Relaxed crystal structures

PrSbTe (Pnma), relaxed in PBE:
{"group": "Pnma", "cell": {"a": 8.042, "b": 4.343, "c": 10.657}, "sites": [["Te", "4c", 0.0861, 0.25, 0.1531], ["Sb", "4c", 0.1085, 0.25, 0.5424], ["Pr", "4c", 0.2194, 0.25, 0.841]]}

LaPtSb (P63/mmc), relaxed in PBE:
{"group": "P6_3/mmc", "cell": {"a": 4.614, "c": 8.375}, "sites": [["La", "2a", 0, 0, 0], ["Pt", "2c", "1/3", "2/3", 0.25], ["Sb", "2d", "1/3", "2/3", 0.75]]}
